Relaxed structures from a DFT study of these cases:
- a 2-atom Ir cluster on graphene
- a single Ir adatom on graphene
- a 3-atom Ir cluster on graphene
- a 4-atom Ir cluster on graphene
- a 5-atom Ir cluster on graphene
- a 6-atom Ir cluster on graphene

They can include metastable forms and reference structures, such as a clean host or a free molecule. Learned potentials proposed many of the starting structures, and made any amorphous part.

A slab (C50Ir5, net moment 3 μB), relaxed in r2SCAN+rVV10:
55
Lattice="12.2745 0 0 6.1372 10.63 0 0 0 18.5" pbc="T T F"
C 1.24 0.695 1.979
C 3.687 0.706 1.977
C 6.136 0.707 2.004
C 1.241 2.121 2.006
C 3.684 2.124 1.981
C 6.129 2.126 1.99
C 2.463 2.835 1.99
C 4.905 2.837 1.976
C 7.343 2.84 2.006
C 12.296 2.842 2.006
C 2.456 4.252 1.983
C 4.903 4.253 1.973
C 7.346 4.256 1.975
C 9.815 4.275 2.009
C 12.281 4.266 1.973
C 3.679 4.963 1.98
C 6.129 4.964 1.966
C 8.58 4.97 2.006
C 11.055 4.973 1.973
C 13.503 4.965 1.976
C 6.133 6.381 1.979
C 8.589 6.385 1.991
C 11.05 6.381 1.976
C 13.503 6.381 1.983
C 15.954 6.379 1.988
C 4.907 7.089 1.992
C 7.362 7.087 1.984
C 9.819 7.087 1.984
C 12.277 7.089 1.983
C 14.73 7.087 1.996
C 4.909 8.503 2.01
C 7.37 8.501 1.981
C 9.823 8.501 1.98
C 12.274 8.504 1.995
C 14.727 8.503 2.018
C 6.142 9.206 1.997
C 8.596 9.207 1.975
C 11.049 9.21 1.987
C 13.501 9.21 2.017
C 15.954 9.211 2.035
C 6.154 10.614 2.014
C 8.599 10.624 1.968
C 11.049 10.628 1.988
C 13.501 10.627 2.031
C 8.589 0.697 2.066
C 11.055 0.694 2.094
C 8.575 2.125 2.082
C 11.066 2.121 2.053
C 9.806 2.848 2.056
C 15.947 10.621 2.069
Ir 11.537 1.888 4.13
Ir 9.402 3.178 4.143
Ir 9.993 1.747 6.077
Ir 10.108 4.326 6.107
Ir 12.08 2.971 6.217

A slab (C50Ir5, net moment 3 μB), relaxed in r2SCAN+rVV10:
55
Lattice="12.2745 0 0 6.1372 10.63 0 0 0 18.5" pbc="T T F"
C 7.372 0 1.985
C 6.152 0.713 2.005
C 8.594 0.711 1.973
C 11.039 0.708 1.99
C 6.15 2.139 1.973
C 8.597 2.128 1.968
C 11.046 2.127 2.002
C 4.926 2.85 2.009
C 7.372 2.84 1.958
C 9.823 2.836 1.981
C 12.274 2.839 2.028
C 4.914 4.258 1.983
C 7.369 4.257 1.963
C 9.822 4.254 1.982
C 12.274 4.255 2.013
C 14.726 4.255 2.025
C 3.681 4.962 1.996
C 6.142 4.963 1.965
C 8.596 4.963 1.973
C 11.047 4.961 1.993
C 13.499 4.963 2.012
C 6.134 6.377 1.968
C 8.592 6.377 1.982
C 11.049 6.376 1.989
C 13.502 6.379 1.992
C 15.954 6.376 1.978
C 4.905 7.083 1.965
C 7.361 7.08 1.982
C 9.822 7.084 1.987
C 12.275 7.084 1.989
C 14.726 7.086 1.981
C 7.353 8.493 2.004
C 9.826 8.493 2
C 12.276 8.501 1.988
C 14.726 8.502 1.974
C 17.176 8.501 1.959
C 6.12 9.208 1.977
C 8.586 9.189 2.029
C 11.053 9.202 2
C 13.503 9.213 1.984
C 15.95 9.212 1.966
C 11.071 10.623 2.027
C 15.952 10.627 1.971
C 18.389 10.623 2.016
C 1.209 0.71 2.106
C 3.702 0.712 2.089
C 3.69 2.142 2.097
C 13.499 2.14 2.069
C 2.445 2.844 2.067
C 8.578 10.614 2.087
Ir 4.13 1.01 4.169
Ir 8.09 10.425 4.16
Ir 2.539 1.322 6.036
Ir 10.849 10.595 6.235
Ir 8.694 9.55 6.329

A slab (C50Ir5, net moment 1.1 μB), relaxed in PBEsol:
55
Lattice="12.294 0 0 6.147 10.6469 0 0 0 18.5294" pbc="T T F"
C 6.141 6.401 1.735
C 4.896 7.13 1.672
C 4.923 8.51 1.749
C 7.383 8.541 1.722
C 6.158 9.237 1.705
C 7.387 7.115 1.801
C 8.615 9.235 1.821
C 0.006 0.003 1.852
C 2.463 0.003 1.861
C 1.232 0.71 1.873
C 3.691 0.707 1.942
C 6.15 4.964 1.914
C 8.617 6.394 1.936
C 9.837 8.521 1.919
C 11.08 0.724 2.023
C 3.686 2.12 1.968
C 11.069 2.14 2.043
C 13.52 2.126 1.95
C 2.453 2.827 1.974
C 4.918 2.819 2.007
C 12.294 2.841 1.995
C 4.914 4.231 1.977
C 14.734 4.242 2.02
C 7.383 4.251 2.01
C 12.287 4.259 2.022
C 3.677 4.937 1.984
C 8.613 4.968 2.017
C 11.062 4.97 2.039
C 13.508 4.965 2.04
C 11.062 6.39 2.031
C 9.839 7.104 1.964
C 11.065 9.228 2.011
C 11.065 10.646 2.011
C 6.146 0.707 2.088
C 6.148 2.122 2.06
C 8.604 2.133 2.144
C 7.375 2.836 2.092
C 9.836 2.843 2.092
C 9.837 4.258 2.058
C 3.715 6.383 2.063
C 13.501 6.373 2.131
C 12.286 7.094 2.091
C 12.288 8.521 2.115
C 7.37 0.002 2.181
C 9.846 0.023 2.165
C 8.598 0.72 2.2
C 13.504 9.236 2.231
C 16.028 9.226 2.202
C 14.739 7.08 2.291
C 14.744 8.518 2.371
Ir 6.666 6.163 3.746
Ir 4.104 5.688 3.989
Ir 16.496 9.784 4.131
Ir 15.035 7.723 4.36
Ir 5.183 7.687 4.87

A slab (C50Ir5, net moment 3 μB), relaxed in rev-vdW-DF2:
55
Lattice="12.3195 0 0 6.1598 10.669 0 0 0 18.5679" pbc="T T F"
C 2.466 0.001 1.874
C 4.927 0 1.942
C 1.234 0.71 1.877
C 3.697 0.71 1.903
C 1.23 2.13 1.918
C 3.694 2.126 1.932
C 11.092 2.143 1.945
C 12.322 2.847 1.933
C 4.917 7.141 1.944
C 4.937 8.525 1.947
C 7.397 8.547 1.888
C 9.855 8.536 1.927
C 6.169 9.248 1.859
C 8.63 9.251 1.883
C 6.164 10.667 1.886
C 6.158 0.71 1.982
C 11.098 0.726 1.968
C 6.163 2.129 1.963
C 8.624 2.14 2.009
C 2.46 2.835 1.96
C 4.93 2.83 1.952
C 7.392 2.843 1.98
C 9.857 2.848 1.971
C 4.936 4.242 2.002
C 7.398 4.261 1.973
C 9.857 4.269 1.96
C 12.317 4.267 1.971
C 6.165 4.961 1.998
C 8.632 4.976 1.97
C 11.089 4.979 1.968
C 13.543 4.973 2.044
C 8.637 6.402 1.977
C 11.088 6.401 1.98
C 7.408 7.126 2.003
C 9.859 7.115 1.954
C 12.31 8.54 2.049
C 11.086 9.248 1.959
C 7.384 0.004 2.07
C 9.862 0.034 2.123
C 8.616 0.725 2.086
C 2.453 4.25 2.054
C 3.695 4.944 2.119
C 6.16 6.409 2.053
C 13.528 6.388 2.135
C 12.31 7.11 2.051
C 13.527 9.26 2.147
C 3.715 6.389 2.261
C 14.754 7.103 2.347
C 16.046 9.266 2.296
C 14.756 8.546 2.371
Ir 3.996 5.725 4.238
Ir 6.532 6.331 4.17
Ir 16.279 9.931 4.274
Ir 14.836 7.833 4.428
Ir 4.917 7.849 5.04

A slab (C50Ir5, net moment 3 μB), relaxed in PBEsol:
55
Lattice="12.294 0 0 6.147 10.6469 0 0 0 18.5294" pbc="T T F"
C 1.244 0.696 1.987
C 3.694 0.708 1.968
C 6.146 0.707 2
C 1.247 2.124 2.01
C 3.691 2.127 1.972
C 6.139 2.13 1.992
C 11.083 2.126 2.042
C 2.467 2.839 1.984
C 4.913 2.842 1.97
C 7.351 2.847 2.023
C 12.318 2.845 2.031
C 9.822 2.853 2.04
C 2.46 4.259 1.976
C 4.91 4.26 1.966
C 7.356 4.264 1.989
C 9.829 4.282 2.037
C 12.3 4.272 1.99
C 3.684 4.971 1.97
C 6.137 4.973 1.968
C 8.591 4.981 2.027
C 11.075 4.98 1.994
C 13.526 4.973 1.978
C 6.142 6.393 1.98
C 8.602 6.395 2.004
C 11.068 6.391 1.985
C 13.525 6.391 1.979
C 15.978 6.39 1.98
C 4.914 7.101 1.987
C 7.373 7.099 1.99
C 9.836 7.098 1.99
C 12.297 7.1 1.981
C 14.753 7.098 1.987
C 7.382 8.515 1.986
C 9.839 8.514 1.978
C 12.294 8.517 1.987
C 14.75 8.516 2.012
C 17.21 8.516 2.013
C 6.152 9.221 2.008
C 8.61 9.221 1.975
C 11.068 9.224 1.98
C 13.523 9.225 2.01
C 15.978 9.225 2.035
C 6.166 10.63 2.034
C 8.614 10.64 1.965
C 11.068 10.645 1.979
C 13.522 10.643 2.029
C 8.603 0.695 2.077
C 11.073 0.695 2.12
C 8.588 2.13 2.113
C 15.97 10.637 2.08
Ir 11.512 1.853 4.088
Ir 9.382 3.123 4.089
Ir 9.932 1.652 6.023
Ir 12.035 2.852 6.233
Ir 9.997 4.115 6.202

A slab (C50Ir5, net moment 3 μB), relaxed in rev-vdW-DF2:
55
Lattice="12.3195 0 0 6.1598 10.669 0 0 0 18.5679" pbc="T T F"
C 1.245 0.697 1.982
C 3.702 0.709 1.976
C 6.16 0.71 2.009
C 1.249 2.128 2.005
C 3.698 2.131 1.977
C 6.153 2.135 1.992
C 2.471 2.845 1.985
C 4.923 2.848 1.975
C 7.37 2.852 2.014
C 12.343 2.851 2.026
C 2.464 4.268 1.984
C 4.92 4.268 1.972
C 7.373 4.272 1.98
C 9.851 4.29 2.033
C 12.326 4.28 1.988
C 3.691 4.981 1.981
C 6.15 4.982 1.968
C 8.611 4.989 2.017
C 11.098 4.991 1.991
C 13.553 4.984 1.984
C 6.155 6.404 1.983
C 8.619 6.407 1.999
C 11.09 6.405 1.988
C 13.552 6.405 1.991
C 16.012 6.403 1.993
C 4.925 7.115 1.997
C 7.388 7.113 1.99
C 9.854 7.114 1.993
C 12.321 7.115 1.992
C 14.784 7.112 2.002
C 4.926 8.534 2.019
C 7.396 8.532 1.988
C 9.858 8.533 1.987
C 12.319 8.536 2.002
C 14.781 8.533 2.026
C 6.164 9.24 2.007
C 8.627 9.241 1.98
C 11.09 9.244 1.992
C 13.551 9.244 2.025
C 16.012 9.244 2.044
C 6.176 10.653 2.027
C 8.632 10.663 1.969
C 11.092 10.667 1.991
C 13.55 10.665 2.038
C 8.621 0.699 2.078
C 11.095 0.697 2.111
C 8.607 2.134 2.103
C 11.107 2.13 2.063
C 9.843 2.859 2.066
C 16.004 10.66 2.081
Ir 11.569 1.876 4.141
Ir 9.431 3.168 4.155
Ir 10.009 1.758 6.134
Ir 10.107 4.263 6.203
Ir 12.138 2.944 6.26

A slab (C50Ir6), relaxed in r2SCAN+rVV10:
56
Lattice="12.2745 0 0 6.1372 10.63 0 0 0 18.5" pbc="T T F"
C 7.365 4.248 1.664
C 6.154 4.969 1.698
C 8.576 4.969 1.7
C 6.154 6.369 1.699
C 8.575 6.369 1.7
C 7.365 7.09 1.664
C 7.365 2.827 1.84
C 7.364 8.512 1.842
C 0.002 0.003 2.032
C 2.452 0.004 2.029
C 7.364 0 2.031
C 1.228 0.709 2.036
C 6.14 0.705 2.026
C 8.591 0.706 2.028
C 6.145 2.123 1.964
C 8.584 2.123 1.967
C 3.665 4.965 2.038
C 11.065 4.964 2.04
C 11.065 6.374 2.04
C 13.502 6.376 2.049
C 15.939 6.375 2.038
C 6.145 9.215 1.97
C 8.584 9.215 1.968
C 4.91 0.001 2.067
C 9.819 0.002 2.071
C 3.682 0.708 2.069
C 11.048 0.707 2.072
C 3.683 2.126 2.084
C 11.046 2.126 2.087
C 13.502 2.128 2.065
C 2.454 2.83 2.071
C 4.918 2.827 2.063
C 9.813 2.827 2.067
C 12.276 2.83 2.073
C 12.277 4.25 2.058
C 4.938 4.269 2.089
C 9.791 4.269 2.095
C 14.726 4.25 2.057
C 13.502 4.963 2.051
C 4.939 7.068 2.097
C 9.79 7.069 2.095
C 12.278 7.089 2.055
C 14.726 7.089 2.054
C 4.916 8.512 2.07
C 9.811 8.512 2.066
C 12.275 8.509 2.067
C 14.728 8.509 2.068
C 11.046 9.213 2.083
C 13.502 9.211 2.059
C 15.958 9.212 2.085
Ir 5.068 4.505 4.261
Ir 9.656 4.499 4.262
Ir 9.662 6.846 4.252
Ir 5.071 6.854 4.251
Ir 7.361 4.551 4.922
Ir 7.365 6.818 4.935

A slab (C50Ir6, net moment 6 μB), relaxed in r2SCAN+rVV10:
56
Lattice="12.2745 0 0 6.1372 10.63 0 0 0 18.5" pbc="T T F"
C 11.063 2.135 1.727
C 12.258 2.825 1.726
C 8.579 0.701 1.843
C 2.467 4.259 1.842
C 6.134 0.707 1.911
C 3.686 2.128 1.944
C 6.134 2.124 1.918
C 8.574 2.118 1.904
C 2.473 2.843 1.903
C 4.913 2.837 1.918
C 7.361 2.832 1.945
C 4.913 4.253 1.911
C 3.691 4.966 1.873
C 13.518 4.973 1.903
C 3.686 6.381 1.911
C 13.506 6.38 1.944
C 14.733 7.089 1.918
C 14.726 8.502 1.918
C 13.499 9.21 1.91
C 15.953 9.211 1.945
C 13.494 10.625 1.873
C 15.94 10.618 1.904
C 3.689 0.705 2.02
C 11.041 0.715 1.981
C 13.5 2.134 1.978
C 9.822 2.827 1.979
C 12.28 4.246 1.979
C 7.359 4.256 2.021
C 6.137 4.962 1.985
C 6.136 6.377 2.037
C 4.912 7.086 1.985
C 12.274 7.094 2.02
C 4.91 8.497 2.021
C 12.273 8.505 1.983
C 11.048 9.213 2.036
C 11.047 10.628 1.984
C 8.573 4.965 2.145
C 11.053 6.396 2.144
C 7.362 7.085 2.126
C 9.822 8.505 2.125
C 6.131 9.194 2.145
C 8.611 10.626 2.144
C 1.245 0.724 2.226
C 9.802 4.237 2.227
C 11.07 4.968 2.228
C 8.587 6.374 2.166
C 9.825 7.089 2.165
C 7.359 8.501 2.166
C 8.597 9.216 2.165
C 18.39 10.622 2.229
Ir 11.24 0.775 4.193
Ir 13.353 1.999 4.192
Ir 9.973 2.963 4.194
Ir 12.085 4.187 4.192
Ir 10.637 1.886 6.28
Ir 12.691 3.077 6.278

A slab (C50Ir6, net moment 6 μB), relaxed in r2SCAN+rVV10:
56
Lattice="12.2745 0 0 6.1372 10.63 0 0 0 18.5" pbc="T T F"
C 9.818 2.847 1.725
C 9.821 4.239 1.724
C 8.583 0.695 1.942
C 8.589 2.123 1.904
C 11.049 4.963 1.904
C 11.056 6.391 1.942
C 12.283 7.094 1.939
C 13.494 10.623 1.94
C 3.678 0.705 2.012
C 6.127 0.702 1.952
C 1.233 2.124 1.999
C 3.677 2.123 2.007
C 6.119 2.114 1.987
C 11.045 2.139 1.978
C 2.459 2.836 2.004
C 4.904 2.832 2.001
C 7.35 2.831 1.997
C 12.299 2.829 1.951
C 4.906 4.25 2.004
C 2.462 4.254 2.001
C 7.34 4.258 1.951
C 12.289 4.256 1.997
C 8.594 4.947 1.978
C 3.688 4.963 2.007
C 6.131 4.963 1.998
C 13.521 4.973 1.988
C 3.686 6.381 2.012
C 13.512 6.384 1.951
C 9.834 7.095 2.027
C 14.736 7.09 1.978
C 9.823 8.503 2.038
C 12.274 8.505 1.954
C 14.73 8.505 1.981
C 11.047 9.211 1.981
C 13.502 9.212 1.954
C 15.953 9.214 2.038
C 11.04 10.626 1.978
C 15.943 10.621 2.027
C 0.005 0 2.133
C 1.226 0.701 2.064
C 11.037 0.711 2.143
C 6.138 6.386 2.064
C 8.602 6.376 2.144
C 4.912 7.093 2.059
C 7.36 7.088 2.134
C 7.364 8.503 2.134
C 17.184 8.506 2.093
C 6.137 9.214 2.133
C 8.592 9.21 2.093
C 8.589 10.623 2.059
Ir 11.254 4.499 4.149
Ir 10.8 2.034 4.202
Ir 8.386 2.591 4.151
Ir 8.839 5.056 4.2
Ir 10.968 3.301 6.255
Ir 8.672 3.792 6.255

A slab (C50Ir6, net moment 6 μB), relaxed in r2SCAN+rVV10:
56
Lattice="12.2745 0 0 6.1372 10.63 0 0 0 18.5" pbc="T T F"
C 11.048 0.708 1.85
C 12.292 2.849 1.947
C 7.354 0.001 1.967
C 9.814 0.007 1.951
C 3.683 0.708 2.026
C 6.132 0.71 1.987
C 8.57 0.717 1.95
C 1.235 2.141 1.989
C 3.683 2.127 2.023
C 6.131 2.126 2.001
C 8.574 2.125 1.994
C 11.056 2.126 1.95
C 2.459 2.842 2.004
C 4.907 2.836 2.016
C 7.357 2.835 2.008
C 2.456 4.257 2.002
C 4.91 4.252 2.02
C 7.363 4.252 2.029
C 9.82 4.261 2.047
C 12.28 4.26 1.966
C 3.684 4.964 2.02
C 6.139 4.958 2.021
C 8.594 4.962 2.034
C 11.047 4.966 1.994
C 13.505 4.965 1.988
C 3.682 6.377 2.031
C 6.14 6.374 2.008
C 8.595 6.377 2.007
C 11.046 6.378 1.99
C 13.5 6.38 2.005
C 4.914 7.08 2.015
C 7.367 7.081 1.993
C 9.82 7.086 1.994
C 12.275 7.087 1.992
C 14.728 7.088 2.034
C 4.919 8.489 2.003
C 7.369 8.494 1.97
C 9.82 8.504 1.988
C 12.274 8.503 1.988
C 14.72 8.499 2.047
C 6.142 9.19 1.957
C 8.597 9.21 1.989
C 11.047 9.213 1.99
C 13.498 9.21 1.991
C 6.135 10.623 1.95
C 8.6 10.624 2.037
C 11.045 10.628 2.001
C 1.231 0.714 2.066
C 9.814 2.833 2.08
C 15.961 9.209 2.087
Ir 10.759 2.143 4.241
Ir 16.086 10.379 4.236
Ir 0.149 0.253 4.256
Ir 12.358 0.257 6.576
Ir 10.753 2.1 6.564
Ir 16.098 10.421 6.56

A slab (C50Ir6, net moment 0.1 μB), relaxed in r2SCAN+rVV10:
56
Lattice="12.2745 0 0 6.1372 10.63 0 0 0 18.5" pbc="T T F"
C 7.365 4.247 1.665
C 6.154 4.969 1.699
C 8.575 4.969 1.7
C 6.154 6.369 1.699
C 8.575 6.369 1.7
C 7.365 7.091 1.664
C 7.365 2.826 1.84
C 7.365 8.512 1.843
C 0.002 0.004 2.031
C 2.453 0.004 2.03
C 1.227 0.71 2.035
C 6.14 0.705 2.027
C 8.59 0.705 2.027
C 6.145 2.123 1.965
C 8.584 2.123 1.967
C 3.665 4.965 2.038
C 11.064 4.965 2.038
C 13.502 4.963 2.047
C 11.065 6.374 2.039
C 13.502 6.376 2.045
C 15.94 6.374 2.038
C 6.145 9.216 1.97
C 8.584 9.216 1.969
C 13.502 10.629 2.031
C 4.91 0.001 2.069
C 9.819 0.001 2.071
C 3.682 0.708 2.07
C 11.047 0.708 2.072
C 1.228 2.128 2.063
C 3.684 2.126 2.085
C 11.045 2.126 2.087
C 2.454 2.831 2.07
C 4.917 2.827 2.066
C 9.812 2.827 2.068
C 12.275 2.831 2.071
C 4.939 4.27 2.095
C 9.79 4.27 2.096
C 12.278 4.25 2.055
C 14.726 4.25 2.054
C 4.941 7.068 2.1
C 9.789 7.069 2.1
C 12.277 7.089 2.052
C 14.726 7.089 2.052
C 4.918 8.512 2.071
C 9.812 8.512 2.069
C 12.276 8.508 2.066
C 14.728 8.508 2.067
C 11.045 9.213 2.084
C 13.502 9.211 2.058
C 15.959 9.213 2.086
Ir 5.067 4.504 4.261
Ir 9.66 4.499 4.261
Ir 9.664 6.846 4.253
Ir 5.067 6.852 4.252
Ir 7.363 4.55 4.925
Ir 7.366 6.814 4.932

A slab (C50Ir6, net moment 5.5 μB), relaxed in r2SCAN+rVV10:
56
Lattice="12.2745 0 0 6.1372 10.63 0 0 0 18.5" pbc="T T F"
C 11.062 2.135 1.722
C 12.26 2.826 1.722
C 8.58 0.701 1.848
C 2.467 4.259 1.848
C 6.134 0.707 1.917
C 3.687 2.127 1.947
C 6.134 2.124 1.923
C 8.574 2.118 1.904
C 2.473 2.843 1.904
C 4.913 2.837 1.923
C 7.36 2.833 1.947
C 4.914 4.253 1.917
C 3.69 4.965 1.88
C 13.518 4.972 1.904
C 3.685 6.38 1.917
C 13.506 6.381 1.948
C 14.733 7.088 1.923
C 14.726 8.502 1.923
C 13.499 9.21 1.917
C 15.953 9.209 1.948
C 13.494 10.626 1.881
C 15.941 10.618 1.904
C 3.688 0.705 2.023
C 11.041 0.713 1.964
C 13.501 2.133 1.963
C 9.821 2.828 1.963
C 12.28 4.248 1.963
C 7.359 4.256 2.023
C 6.137 4.963 1.989
C 6.137 6.378 2.043
C 4.911 7.085 1.989
C 12.274 7.093 2.023
C 4.91 8.497 2.024
C 12.273 8.505 1.989
C 11.047 9.213 2.043
C 11.047 10.628 1.989
C 8.575 4.964 2.143
C 11.053 6.395 2.143
C 7.363 7.086 2.133
C 9.821 8.505 2.132
C 6.131 9.196 2.143
C 8.609 10.627 2.143
C 1.243 0.725 2.206
C 9.804 4.236 2.206
C 11.068 4.966 2.206
C 8.588 6.375 2.17
C 9.825 7.088 2.171
C 7.36 8.502 2.171
C 8.596 9.216 2.171
C 18.39 10.625 2.207
Ir 11.237 0.793 4.196
Ir 13.335 2.006 4.196
Ir 9.987 2.955 4.196
Ir 12.085 4.168 4.196
Ir 10.635 1.887 6.292
Ir 12.687 3.074 6.292

A slab (C50Ir6, net moment 6 μB), relaxed in r2SCAN+rVV10:
56
Lattice="12.2745 0 0 6.1372 10.63 0 0 0 18.5" pbc="T T F"
C 2.459 0.002 1.9
C 4.908 0.001 1.877
C 1.229 0.715 1.918
C 3.68 0.708 1.864
C 6.132 0.709 1.883
C 3.68 2.127 1.869
C 6.135 2.126 1.869
C 8.591 2.127 1.878
C 11.045 2.129 1.889
C 13.5 2.131 1.873
C 2.454 2.834 1.878
C 4.908 2.832 1.889
C 7.363 2.829 1.872
C 9.817 2.834 1.869
C 12.272 2.835 1.87
C 7.366 4.246 1.919
C 9.817 4.253 1.864
C 12.269 4.252 1.883
C 8.596 4.959 1.9
C 11.045 4.96 1.877
C 8.604 6.378 1.926
C 11.049 6.376 1.9
C 9.826 7.088 1.892
C 9.826 8.503 1.892
C 8.604 9.213 1.926
C 11.049 9.215 1.899
C 7.354 0.004 1.962
C 12.283 0.022 2.033
C 8.59 0.712 1.958
C 11.047 0.715 1.99
C 2.452 4.249 1.959
C 4.91 4.245 1.99
C 6.145 4.939 2.033
C 13.491 4.956 1.964
C 7.394 7.091 2.044
C 12.267 7.083 1.983
C 7.394 8.5 2.044
C 12.267 8.508 1.983
C 9.812 0.02 2.072
C 3.675 4.941 2.072
C 13.478 6.364 2.078
C 13.478 9.227 2.076
C 6.173 6.361 2.213
C 6.173 9.23 2.213
C 15.935 6.348 2.35
C 14.691 7.063 2.335
C 14.691 8.528 2.334
C 15.935 9.242 2.348
C 4.942 7.056 2.443
C 4.942 8.534 2.443
Ir 5.606 6.573 4.446
Ir 5.607 9.018 4.447
Ir 15.386 6.575 4.484
Ir 15.388 9.018 4.487
Ir 4.387 6.614 6.572
Ir 16.663 8.974 6.573

A slab (C50Ir6, net moment 0.1 μB), relaxed in PBEsol:
56
Lattice="12.294 0 0 6.147 10.6469 0 0 0 18.5294" pbc="T T F"
C 7.377 4.253 1.65
C 7.376 7.104 1.646
C 6.164 4.976 1.685
C 8.589 4.976 1.685
C 6.164 6.38 1.683
C 8.589 6.38 1.683
C 7.377 2.83 1.837
C 7.376 8.527 1.834
C 0.003 0.005 2.029
C 2.456 0.005 2.028
C 1.229 0.711 2.03
C 6.149 0.705 2.029
C 8.603 0.705 2.03
C 6.156 2.125 1.97
C 8.597 2.125 1.971
C 6.156 9.232 1.969
C 8.597 9.232 1.968
C 13.523 10.645 2.03
C 4.918 0.001 2.072
C 9.835 0.001 2.073
C 3.688 0.709 2.072
C 11.065 0.709 2.073
C 1.229 2.131 2.058
C 3.69 2.13 2.092
C 11.063 2.13 2.093
C 2.458 2.835 2.072
C 4.926 2.831 2.081
C 9.827 2.831 2.082
C 12.295 2.835 2.073
C 2.456 4.256 2.067
C 4.953 4.278 2.1
C 9.8 4.278 2.1
C 12.297 4.256 2.067
C 3.672 4.972 2.059
C 11.081 4.972 2.059
C 13.523 4.971 2.061
C 11.081 6.385 2.058
C 13.524 6.386 2.06
C 15.966 6.385 2.058
C 4.953 7.079 2.098
C 9.8 7.079 2.098
C 12.297 7.101 2.065
C 14.75 7.101 2.065
C 4.926 8.525 2.082
C 9.827 8.526 2.081
C 12.295 8.522 2.07
C 14.752 8.522 2.071
C 11.063 9.227 2.091
C 13.524 9.226 2.057
C 15.984 9.227 2.092
Ir 5.094 4.513 4.224
Ir 9.658 4.51 4.224
Ir 5.093 6.859 4.22
Ir 9.66 6.857 4.22
Ir 7.376 4.558 4.89
Ir 7.377 6.814 4.884

A slab (C50Ir6, net moment 0.1 μB), relaxed in rev-vdW-DF2:
56
Lattice="12.3195 0 0 6.1598 10.669 0 0 0 18.5679" pbc="T T F"
C 7.392 4.263 1.672
C 6.176 4.987 1.709
C 8.607 4.987 1.709
C 6.176 6.393 1.707
C 8.607 6.393 1.708
C 7.392 7.117 1.671
C 7.392 2.837 1.85
C 7.392 8.544 1.85
C 0.003 0.004 2.037
C 2.461 0.004 2.035
C 1.232 0.713 2.039
C 6.162 0.707 2.034
C 8.621 0.707 2.035
C 6.168 2.131 1.975
C 8.616 2.131 1.976
C 3.679 4.983 2.05
C 13.552 4.981 2.049
C 11.104 6.397 2.049
C 13.552 6.399 2.049
C 15.999 6.397 2.049
C 6.168 9.25 1.978
C 8.615 9.25 1.976
C 13.551 10.668 2.037
C 4.928 0.001 2.074
C 9.855 0.001 2.076
C 3.695 0.711 2.075
C 11.088 0.711 2.077
C 3.697 2.134 2.09
C 11.086 2.134 2.092
C 13.551 2.136 2.064
C 2.463 2.841 2.072
C 4.935 2.837 2.078
C 9.848 2.837 2.08
C 12.321 2.841 2.072
C 4.959 4.286 2.111
C 9.824 4.286 2.112
C 12.322 4.266 2.059
C 14.781 4.266 2.058
C 11.104 4.983 2.05
C 4.96 7.094 2.11
C 9.824 7.095 2.11
C 12.322 7.115 2.057
C 14.781 7.115 2.057
C 4.935 8.544 2.081
C 9.848 8.544 2.079
C 12.321 8.539 2.07
C 14.782 8.539 2.07
C 11.086 9.246 2.09
C 13.552 9.244 2.062
C 16.017 9.246 2.092
Ir 5.093 4.518 4.28
Ir 9.688 4.514 4.28
Ir 5.093 6.88 4.272
Ir 9.692 6.877 4.273
Ir 7.392 6.839 4.947
Ir 7.391 4.563 4.954

A slab (C50Ir6, net moment 4 μB), relaxed in PBEsol:
56
Lattice="12.294 0 0 6.147 10.6469 0 0 0 18.5294" pbc="T T F"
C 11.08 2.138 1.687
C 12.279 2.831 1.687
C 6.145 0.71 1.928
C 8.594 0.703 1.881
C 6.145 2.127 1.938
C 8.588 2.122 1.932
C 2.477 2.846 1.932
C 4.92 2.841 1.938
C 2.471 4.266 1.881
C 4.92 4.259 1.928
C 3.695 4.972 1.901
C 13.539 4.981 1.932
C 3.69 6.39 1.928
C 14.756 7.099 1.938
C 14.75 8.517 1.938
C 13.522 9.226 1.928
C 13.517 10.643 1.901
C 15.967 10.635 1.932
C 3.696 0.704 2.021
C 11.062 0.718 1.96
C 3.694 2.13 1.964
C 13.518 2.136 1.96
C 7.371 2.839 1.964
C 9.841 2.833 1.96
C 7.368 4.264 2.021
C 12.297 4.251 1.96
C 6.146 4.971 1.984
C 6.147 6.388 2.03
C 13.527 6.392 1.964
C 4.918 7.096 1.984
C 12.293 7.108 2.021
C 4.918 8.508 2.021
C 12.293 8.52 1.984
C 11.065 9.228 2.03
C 15.979 9.223 1.964
C 11.066 10.645 1.984
C 8.585 4.975 2.139
C 11.07 6.41 2.14
C 7.374 7.096 2.112
C 9.838 8.519 2.112
C 6.142 9.206 2.14
C 8.627 10.641 2.14
C 1.248 0.723 2.216
C 9.817 4.246 2.216
C 11.085 4.978 2.217
C 8.601 6.386 2.153
C 9.84 7.101 2.153
C 7.372 8.515 2.153
C 8.611 9.23 2.153
C 18.421 10.637 2.217
Ir 11.277 0.805 4.132
Ir 13.336 1.994 4.132
Ir 10.023 2.974 4.132
Ir 12.083 4.164 4.132
Ir 10.652 1.891 6.224
Ir 12.707 3.078 6.224
